Relaxed structures from a DFT study of Co on Ge's site at the 30° Shockley partial in Ge (Fd-3m)

They can include metastable forms and reference structures, such as a clean host or a free molecule. Learned potentials proposed many of the starting structures, and made any amorphous part.

The defect in the dipole's cell (CoGe575, charge -1, net moment 2 μB), relaxed in r2SCAN:
576
Lattice="21.4749 -19.7064 0.976 20.3655 19.7064 -0.8394 0 0 16.0607" pbc="T T T"
Ge 12.515 9.427 -0.337
Ge 28.789 10.221 -0.26
Ge 17.228 6.147 -0.161
Ge 26.518 6.944 -0.171
Ge 26.484 9.395 -0.191
Ge 14.853 10.244 -0.213
Ge 14.876 12.716 -0.189
Ge 17.28 3.688 -0.091
Ge 24.261 3.679 -0.065
Ge 24.205 6.132 -0.129
Ge 19.551 6.958 -0.131
Ge 19.529 9.417 -0.147
Ge 21.851 10.23 -0.142
Ge 21.854 12.69 -0.113
Ge 17.219 13.522 -0.124
Ge 24.171 13.507 -0.139
Ge 24.204 15.965 -0.074
Ge 21.952 2.86 -0.047
Ge 17.274 15.984 -0.045
Ge 19.617 16.809 -0.021
Ge 19.745 -0.416 0.087
Ge 15.198 0.404 0.074
Ge 22.043 0.404 0.065
Ge 12.933 -0.432 0.154
Ge 12.969 -2.904 0.287
Ge 26.892 -2.858 0.269
Ge 29.328 -6.946 0.425
Ge 10.749 -6.309 0.461
Ge 31.661 -6.082 0.527
Ge 10.74 -3.902 0.46
Ge 31.665 -3.584 0.466
Ge 8.418 -7.047 0.594
Ge 6.142 -2.901 0.705
Ge 34.028 -2.799 0.872
Ge 6.201 -0.414 0.88
Ge 3.945 0.425 0.978
Ge 41.284 -0.424 1.112
Ge 38.998 0.421 1.174
Ge 4.231 2.884 1.202
Ge 34.212 -0.336 1.349
Ge 6.601 3.686 1.282
Ge 6.649 6.154 1.368
Ge 34.541 3.768 1.461
Ge 34.604 6.205 1.535
Ge 8.998 6.942 1.58
Ge 11.347 10.275 1.641
Ge 32.199 3.159 1.738
Ge 13.714 6.138 1.748
Ge 30.015 6.931 1.722
Ge 29.966 9.39 1.716
Ge 9.599 -0.658 1.796
Ge 11.435 2.809 1.754
Ge 13.755 3.671 1.833
Ge 27.702 6.122 1.819
Ge 16.043 6.962 1.83
Ge 16.03 9.428 1.808
Ge 25.324 10.216 1.824
Ge 25.317 12.667 1.847
Ge 18.462 2.863 1.94
Ge 25.453 2.865 1.94
Ge 20.776 3.679 1.947
Ge 27.771 3.669 1.919
Ge 20.721 6.136 1.886
Ge 23.038 6.948 1.877
Ge 23.01 9.403 1.861
Ge 18.361 10.239 1.856
Ge 18.374 12.702 1.887
Ge 20.702 13.517 1.904
Ge 30.087 -0.363 2.038
Ge 25.55 0.407 2.023
Ge 20.75 15.976 1.978
Ge 23.074 16.803 1.959
Ge 16.286 -0.42 2.135
Ge 23.252 -0.417 2.06
Ge 11.747 0.381 2.134
Ge 18.586 0.408 2.093
Ge 18.754 -16.811 2.19
Ge 21.08 -15.986 2.17
Ge 21.139 -13.527 2.244
Ge 21.069 -3.689 2.209
Ge 16.421 -2.877 2.225
Ge 23.38 -2.872 2.214
Ge 16.535 -12.681 2.295
Ge 23.466 -12.709 2.262
Ge 16.531 -10.234 2.328
Ge 23.483 -10.246 2.294
Ge 18.84 -9.417 2.289
Ge 25.812 -9.43 2.343
Ge 18.815 -6.963 2.278
Ge 25.801 -6.965 2.323
Ge 14.173 -6.17 2.346
Ge 21.127 -6.146 2.267
Ge 14.129 -3.715 2.292
Ge 28.092 -3.669 2.321
Ge 32.196 0.774 2.346
Ge 28.13 -6.137 2.403
Ge 9.582 -3.015 2.434
Ge 30.413 -2.794 2.399
Ge 30.494 -10.276 2.511
Ge 11.9 -9.471 2.457
Ge 11.883 -7.031 2.479
Ge 32.839 -6.943 2.571
Ge 7.26 -6.229 2.615
Ge 7.278 -3.788 2.657
Ge 35.183 -6.144 2.781
Ge 7.577 0.371 2.803
Ge 35.222 -3.67 2.865
Ge 37.597 -2.886 2.945
Ge 2.827 -0.429 2.978
Ge 0.543 0.416 3.038
Ge 37.866 -0.427 3.171
Ge 35.609 0.423 3.269
Ge 7.801 2.821 3.272
Ge 35.664 2.906 3.434
Ge 10.177 6.081 3.624
Ge 33.443 7.01 3.556
Ge 10.172 3.583 3.687
Co 31.106 3.791 3.676
Ge 31.194 6.071 3.701
Ge 12.512 6.941 3.726
Ge 12.515 9.428 3.679
Ge 28.802 10.215 3.734
Ge 26.529 6.947 3.826
Ge 26.489 9.399 3.817
Ge 14.851 10.25 3.801
Ge 14.868 12.725 3.826
Ge 14.951 2.854 3.885
Ge 29.007 2.852 3.907
Ge 17.274 3.68 3.925
Ge 24.266 3.675 3.936
Ge 17.221 6.141 3.855
Ge 24.216 6.132 3.88
Ge 19.546 6.955 3.883
Ge 19.528 9.415 3.866
Ge 21.851 10.231 3.871
Ge 21.861 12.691 3.898
Ge 17.211 13.525 3.897
Ge 24.181 13.508 3.871
Ge 24.225 15.968 3.935
Ge 28.853 0.4 4.01
Ge 21.96 2.861 3.962
Ge 17.26 15.987 3.978
Ge 19.6 16.81 4
Ge 19.795 -0.413 4.09
Ge 26.61 -0.446 4.085
Ge 15.073 0.401 4.123
Ge 22.093 0.406 4.067
Ge 22.215 -16.817 4.169
Ge 17.611 -15.975 4.219
Ge 24.556 -15.989 4.194
Ge 17.596 -3.694 4.233
Ge 24.552 -3.71 4.246
Ge 19.897 -2.868 4.205
Ge 12.766 -0.458 4.233
Ge 17.67 -13.519 4.287
Ge 24.62 -13.527 4.273
Ge 19.985 -12.704 4.262
Ge 26.96 -12.715 4.341
Ge 19.992 -10.246 4.294
Ge 15.373 -9.421 4.347
Ge 22.311 -9.431 4.299
Ge 15.349 -6.973 4.341
Ge 22.289 -6.975 4.285
Ge 24.608 -6.164 4.314
Ge 17.653 -6.148 4.287
Ge 12.971 -2.906 4.309
Ge 26.863 -2.882 4.289
Ge 13.077 -10.268 4.43
Ge 26.987 -10.244 4.366
Ge 29.333 -6.944 4.439
Ge 29.325 -9.428 4.488
Ge 10.702 -6.182 4.484
Ge 31.669 -6.085 4.538
Ge 10.684 -3.718 4.492
Ge 31.681 -3.59 4.472
Ge 8.413 -7.04 4.601
Ge 6.185 -2.932 4.709
Ge 6.398 -0.464 4.825
Ge 34.056 -2.815 4.87
Ge 4.097 0.404 4.941
Ge 32.261 0.754 4.924
Ge 34.392 -0.364 5.249
Ge 41.217 -0.423 5.169
Ge 38.929 0.421 5.238
Ge 4.254 2.875 5.204
Ge 6.615 3.677 5.276
Ge 6.659 6.149 5.372
Ge 34.533 3.791 5.459
Ge 34.605 6.224 5.54
Ge 32.184 3.128 5.58
Ge 9.004 6.941 5.589
Ge 29.997 6.952 5.69
Ge 29.957 9.404 5.724
Ge 11.347 10.277 5.656
Ge 11.404 2.792 5.784
Ge 27.721 3.666 5.842
Ge 13.703 6.126 5.767
Ge 27.691 6.123 5.823
Ge 16.035 6.954 5.844
Ge 16.027 9.422 5.819
Ge 25.322 10.213 5.833
Ge 30.251 -0.349 5.914
Ge 13.738 3.653 5.853
Ge 20.723 6.137 5.897
Ge 23.038 6.948 5.882
Ge 23.008 9.402 5.873
Ge 18.36 10.233 5.869
Ge 18.379 12.696 5.897
Ge 25.311 12.663 5.866
Ge 20.707 13.515 5.914
Ge 18.466 2.864 5.952
Ge 25.422 2.861 5.957
Ge 20.778 3.68 5.956
Ge 20.758 15.975 5.984
Ge 23.085 16.805 5.963
Ge 16.324 -0.422 6.1
Ge 23.219 -0.421 6.114
Ge 18.613 0.409 6.075
Ge 25.505 0.405 6.087
Ge 18.74 -16.811 6.208
Ge 21.07 -15.984 6.191
Ge 21.064 -3.692 6.228
Ge 16.425 -2.878 6.232
Ge 23.374 -2.875 6.232
Ge 21.134 -13.525 6.263
Ge 16.54 -12.677 6.314
Ge 23.461 -12.704 6.281
Ge 16.531 -10.23 6.345
Ge 23.482 -10.242 6.311
Ge 18.84 -9.416 6.308
Ge 18.812 -6.963 6.299
Ge 25.807 -6.96 6.338
Ge 21.123 -6.148 6.286
Ge 14.134 -3.718 6.313
Ge 28.105 -3.657 6.332
Ge 11.573 0.355 6.257
Ge 11.899 -9.476 6.439
Ge 25.813 -9.426 6.361
Ge 11.887 -7.038 6.442
Ge 14.178 -6.173 6.353
Ge 28.139 -6.129 6.417
Ge 30.438 -2.783 6.397
Ge 30.495 -10.278 6.524
Ge 32.835 -6.941 6.59
Ge 7.252 -6.235 6.631
Ge 9.549 -3.004 6.582
Ge 7.255 -3.796 6.704
Ge 35.178 -6.141 6.801
Ge 35.214 -3.665 6.892
Ge 2.894 -0.426 6.934
Ge 7.391 0.41 6.927
Ge 37.579 -2.876 6.972
Ge 0.608 0.416 7.005
Ge 37.727 -0.406 7.232
Ge 9.528 -0.651 7.257
Ge 35.423 0.463 7.347
Ge 7.764 2.844 7.304
Ge 35.626 2.928 7.453
Ge 10.169 6.086 7.643
Ge 33.429 7.006 7.572
Ge 10.154 3.591 7.707
Ge 31.148 3.71 7.724
Ge 31.129 6.167 7.706
Ge 12.507 6.942 7.742
Ge 12.515 9.427 7.692
Ge 28.783 10.229 7.736
Ge 26.512 6.945 7.829
Ge 26.481 9.396 7.829
Ge 14.854 10.244 7.813
Ge 14.877 12.716 7.834
Ge 29.067 0.452 7.947
Ge 14.966 2.854 7.897
Ge 28.859 2.9 7.879
Ge 17.28 3.688 7.937
Ge 17.227 6.147 7.868
Ge 24.2 6.133 7.893
Ge 19.551 6.958 7.897
Ge 19.529 9.417 7.881
Ge 21.851 10.231 7.885
Ge 21.854 12.69 7.915
Ge 17.22 13.521 7.904
Ge 24.171 13.507 7.887
Ge 21.943 2.859 7.981
Ge 24.248 3.679 7.952
Ge 17.277 15.983 7.982
Ge 24.204 15.965 7.954
Ge 19.618 16.809 8.008
Ge 19.743 -0.417 8.12
Ge 26.762 -0.408 8.064
Ge 15.198 0.404 8.104
Ge 22.04 0.403 8.097
Ge 22.231 -16.817 8.174
Ge 17.596 -15.979 8.235
Ge 24.571 -15.991 8.197
Ge 19.887 -2.872 8.223
Ge 12.934 -0.432 8.184
Ge 17.665 -13.522 8.308
Ge 24.627 -13.53 8.281
Ge 19.983 -12.704 8.281
Ge 19.995 -10.244 8.311
Ge 22.315 -9.425 8.316
Ge 22.299 -6.966 8.3
Ge 17.639 -6.15 8.305
Ge 24.621 -6.148 8.328
Ge 17.585 -3.694 8.251
Ge 24.568 -3.688 8.259
Ge 12.969 -2.904 8.317
Ge 26.888 -2.86 8.299
Ge 26.968 -12.724 8.35
Ge 13.051 -10.253 8.446
Ge 26.989 -10.251 8.379
Ge 15.36 -9.43 8.364
Ge 15.334 -6.98 8.36
Ge 29.326 -9.432 8.503
Ge 29.329 -6.947 8.456
Ge 10.748 -6.309 8.488
Ge 10.74 -3.901 8.489
Ge 31.664 -3.586 8.493
Ge 8.415 -7.042 8.608
Ge 31.662 -6.084 8.556
Ge 6.141 -2.901 8.731
Ge 34.036 -2.824 8.907
Ge 6.201 -0.414 8.908
Ge 3.945 0.424 9.006
Ge 41.287 -0.424 9.138
Ge 39.002 0.42 9.196
Ge 4.232 2.883 9.23
Ge 6.602 3.685 9.312
Ge 34.257 -0.376 9.374
Ge 6.65 6.153 9.398
Ge 34.559 3.771 9.52
Ge 34.582 6.21 9.564
Ge 8.999 6.941 9.61
Ge 29.958 7.017 9.706
Ge 29.942 9.451 9.729
Ge 11.348 10.273 9.671
Ge 9.598 -0.657 9.824
Ge 11.435 2.81 9.784
Ge 32.257 3 9.759
Ge 13.714 6.139 9.778
Ge 27.669 6.152 9.838
Ge 16.03 9.429 9.836
Ge 25.322 10.218 9.847
Ge 13.755 3.672 9.863
Ge 27.708 3.697 9.898
Ge 20.719 6.137 9.915
Ge 16.043 6.963 9.859
Ge 23.034 6.951 9.901
Ge 23.008 9.405 9.889
Ge 18.362 10.239 9.886
Ge 18.375 12.701 9.916
Ge 25.316 12.669 9.874
Ge 20.703 13.516 9.934
Ge 30.083 -0.39 10.045
Ge 18.459 2.864 9.971
Ge 25.416 2.867 9.965
Ge 20.771 3.68 9.976
Ge 20.751 15.975 10.008
Ge 23.076 16.802 9.988
Ge 23.252 -0.416 10.094
Ge 18.584 0.409 10.124
Ge 25.551 0.411 10.052
Ge 18.756 -16.814 10.211
Ge 21.082 -15.986 10.195
Ge 21.068 -3.69 10.24
Ge 23.38 -2.871 10.245
Ge 16.285 -0.42 10.166
Ge 11.747 0.381 10.164
Ge 21.141 -13.528 10.275
Ge 16.525 -12.688 10.332
Ge 23.467 -12.71 10.293
Ge 23.482 -10.247 10.325
Ge 18.837 -9.42 10.321
Ge 18.813 -6.965 10.309
Ge 21.126 -6.146 10.298
Ge 14.128 -3.712 10.323
Ge 16.42 -2.876 10.256
Ge 16.525 -10.238 10.36
Ge 25.811 -9.432 10.374
Ge 25.799 -6.968 10.354
Ge 14.172 -6.166 10.376
Ge 28.127 -6.144 10.435
Ge 28.084 -3.678 10.35
Ge 30.404 -2.815 10.428
Ge 32.234 0.641 10.387
Ge 30.494 -10.278 10.541
Ge 11.897 -9.463 10.484
Ge 11.882 -7.025 10.51
Ge 9.581 -3.015 10.463
Ge 32.842 -6.945 10.601
Ge 7.259 -6.228 10.637
Ge 7.277 -3.787 10.683
Ge 35.191 -6.158 10.81
Ge 7.576 0.37 10.834
Ge 35.235 -3.691 10.895
Ge 37.606 -2.892 10.976
Ge 2.828 -0.43 11.008
Ge 0.543 0.414 11.067
Ge 37.889 -0.434 11.2
Ge 35.633 0.403 11.298
Ge 7.8 2.82 11.302
Ge 35.702 2.889 11.468
Ge 33.431 7.01 11.594
Ge 10.172 3.583 11.717
Ge 31.099 3.888 11.717
Ge 10.178 6.08 11.655
Ge 31.092 6.293 11.722
Ge 12.516 9.427 11.71
Ge 12.512 6.941 11.757
Ge 26.481 9.413 11.848
Ge 14.853 10.246 11.833
Ge 28.789 10.239 11.767
Ge 14.95 2.855 11.916
Ge 28.87 2.893 11.903
Ge 17.221 6.143 11.886
Ge 24.203 6.138 11.91
Ge 19.547 6.956 11.915
Ge 26.511 6.962 11.857
Ge 19.529 9.416 11.897
Ge 21.852 10.23 11.902
Ge 14.871 12.719 11.86
Ge 21.862 12.69 11.929
Ge 17.213 13.521 11.929
Ge 24.183 13.506 11.902
Ge 28.907 0.422 12.032
Ge 21.95 2.863 11.995
Ge 17.273 3.682 11.957
Ge 24.253 3.682 11.97
Ge 17.264 15.983 12.012
Ge 24.226 15.967 11.966
Ge 19.604 16.808 12.031
Ge 19.794 -0.413 12.121
Ge 26.64 -0.411 12.113
Ge 22.092 0.408 12.098
Ge 22.218 -16.819 12.195
Ge 17.637 -15.978 12.248
Ge 24.559 -15.99 12.222
Ge 19.896 -2.869 12.236
Ge 15.072 0.402 12.153
Ge 17.672 -13.521 12.319
Ge 24.623 -13.528 12.303
Ge 19.988 -12.702 12.292
Ge 19.995 -10.243 12.325
Ge 22.315 -9.426 12.329
Ge 22.294 -6.968 12.315
Ge 24.615 -6.153 12.344
Ge 17.651 -6.15 12.318
Ge 17.594 -3.696 12.263
Ge 24.561 -3.694 12.277
Ge 12.97 -2.904 12.339
Ge 26.875 -2.86 12.317
Ge 12.765 -0.456 12.263
Ge 26.962 -12.716 12.371
Ge 26.988 -10.245 12.396
Ge 15.367 -9.424 12.378
Ge 15.346 -6.974 12.371
Ge 13.068 -10.266 12.461
Ge 29.327 -9.43 12.519
Ge 29.335 -6.946 12.47
Ge 10.7 -6.177 12.515
Ge 10.683 -3.714 12.522
Ge 31.684 -3.595 12.503
Ge 8.406 -7.023 12.633
Ge 31.673 -6.089 12.568
Ge 6.187 -2.937 12.741
Ge 34.074 -2.849 12.902
Ge 6.398 -0.467 12.856
Ge 32.309 0.636 12.948
Ge 4.096 0.402 12.972
Ge 41.223 -0.426 13.201
Ge 4.253 2.873 13.235
Ge 34.448 -0.416 13.284
Ge 38.937 0.417 13.273
Ge 6.615 3.676 13.307
Ge 6.659 6.148 13.403
Ge 34.589 3.777 13.493
Ge 32.296 2.989 13.605
Ge 34.592 6.214 13.576
Ge 9.004 6.939 13.62
Ge 11.346 10.276 13.687
Ge 11.404 2.792 13.815
Ge 13.703 6.126 13.798
Ge 29.958 7.02 13.769
Ge 29.944 9.452 13.768
Ge 13.737 3.654 13.885
Ge 27.711 3.7 13.913
Ge 20.722 6.138 13.93
Ge 27.668 6.153 13.862
Ge 23.038 6.949 13.921
Ge 16.035 6.954 13.877
Ge 16.028 9.422 13.852
Ge 23.008 9.404 13.907
Ge 18.361 10.233 13.901
Ge 25.322 10.214 13.873
Ge 18.379 12.695 13.93
Ge 25.311 12.664 13.9
Ge 20.708 13.514 13.946
Ge 30.264 -0.359 13.964
Ge 18.465 2.865 13.984
Ge 25.417 2.869 13.987
Ge 20.778 3.681 13.992
Ge 20.759 15.974 14.017
Ge 23.086 16.804 13.995
Ge 16.323 -0.421 14.13
Ge 23.226 -0.416 14.141
Ge 18.613 0.41 14.105
Ge 25.515 0.413 14.119
Ge 18.758 -16.816 14.239
Ge 21.082 -15.985 14.219
Ge 21.138 -13.525 14.292
Ge 16.532 -12.684 14.341
Ge 23.463 -12.703 14.31
Ge 23.484 -10.241 14.341
Ge 18.838 -9.418 14.338
Ge 18.812 -6.964 14.329
Ge 21.124 -6.146 14.316
Ge 14.134 -3.715 14.343
Ge 21.066 -3.69 14.258
Ge 16.425 -2.877 14.262
Ge 23.377 -2.871 14.263
Ge 11.572 0.355 14.288
Ge 16.528 -10.235 14.375
Ge 25.814 -9.425 14.391
Ge 25.807 -6.959 14.368
Ge 14.178 -6.169 14.384
Ge 28.139 -6.13 14.445
Ge 28.103 -3.658 14.361
Ge 30.436 -2.796 14.429
Ge 11.899 -9.468 14.475
Ge 11.887 -7.031 14.473
Ge 30.495 -10.279 14.555
Ge 32.836 -6.943 14.623
Ge 9.548 -3.004 14.614
Ge 7.253 -6.237 14.673
Ge 7.256 -3.798 14.74
Ge 35.18 -6.149 14.839
Ge 35.217 -3.677 14.935
Ge 37.58 -2.88 15.003
Ge 2.895 -0.427 14.966
Ge 0.608 0.415 15.039
Ge 7.39 0.409 14.958
Ge 9.527 -0.651 15.289
Ge 37.734 -0.41 15.268
Ge 7.763 2.843 15.335
Ge 35.432 0.456 15.392
Ge 35.661 2.922 15.489
Ge 33.433 7.003 15.612
Ge 10.153 3.591 15.739
Ge 31.176 3.692 15.684
Ge 10.168 6.086 15.674
Ge 31.137 6.15 15.717
Ge 12.507 6.942 15.774
Ge 14.965 2.854 15.928
Ge 28.882 2.903 15.917
Ge 29.075 0.455 15.991
Ge 26.769 -0.405 16.095
Ge 22.232 -16.818 16.208
Ge 24.571 -15.992 16.229
Ge 17.618 -15.981 16.264
Ge 17.669 -13.522 16.334
Ge 24.627 -13.53 16.311
Ge 19.985 -12.703 16.307
Ge 19.997 -10.243 16.34
Ge 22.317 -9.424 16.345
Ge 22.3 -6.964 16.33
Ge 17.639 -6.149 16.334
Ge 17.586 -3.693 16.28
Ge 24.57 -3.686 16.289
Ge 19.888 -2.871 16.252
Ge 26.968 -12.724 16.38
Ge 26.989 -10.251 16.409
Ge 15.361 -9.43 16.394
Ge 15.334 -6.98 16.389
Ge 24.623 -6.147 16.358
Ge 13.053 -10.256 16.477
Ge 29.325 -9.431 16.532
